Relaxed point defects in CsTh2Ni6Si6 (I4/mmm)

Each is one defect in a periodic cell, named by the atoms that it adds and removes. Nearby atoms may have rearranged, and its site needn't be the most stable one. Unless it was free, the lattice is the bulk crystal's, which may come from another functional.

One interstitial He atom (Cs2HeNi12Si12Th4), relaxed in r2SCAN with the lattice free:
31
Lattice="-4.0817 4.0817 0.001 -10.2027 10.2101 -16.6972 -14.2735 6.1392 -16.6966" pbc="T T T"
Ni -20.437 14.215 -25.151
Ni -22.475 16.253 -25.151
Si -18.401 14.207 -24.006
Th -16.36 12.166 -22.859
Si -18.4 14.207 -21.508
Ni -16.355 10.091 -20.422
Ni -18.434 12.17 -20.421
Ni -14.294 12.163 -20.421
Ni -16.363 14.232 -20.42
Si -16.364 12.161 -19.586
Cs -14.32 10.123 -16.803
He -16.348 12.177 -16.801
Cs -14.319 14.206 -16.805
Si -12.286 12.156 -14.223
Si -12.281 8.08 -14.018
Ni -12.275 6.009 -13.187
Ni -14.352 8.085 -13.187
Ni -10.209 8.078 -13.187
Ni -12.282 10.151 -13.187
Si -10.238 6.04 -12.099
Si -10.243 10.117 -12.096
Th -8.203 8.075 -10.769
Th -12.279 8.08 -10.746
Si -10.238 6.04 -9.6
Si -6.162 6.034 -9.598
Ni -8.203 6.031 -8.454
Ni -10.246 8.075 -8.454
Si -8.204 8.073 -7.311
Th -6.163 6.032 -6.141
Si -4.122 3.991 -4.814
Si -2.084 1.947 -2.69
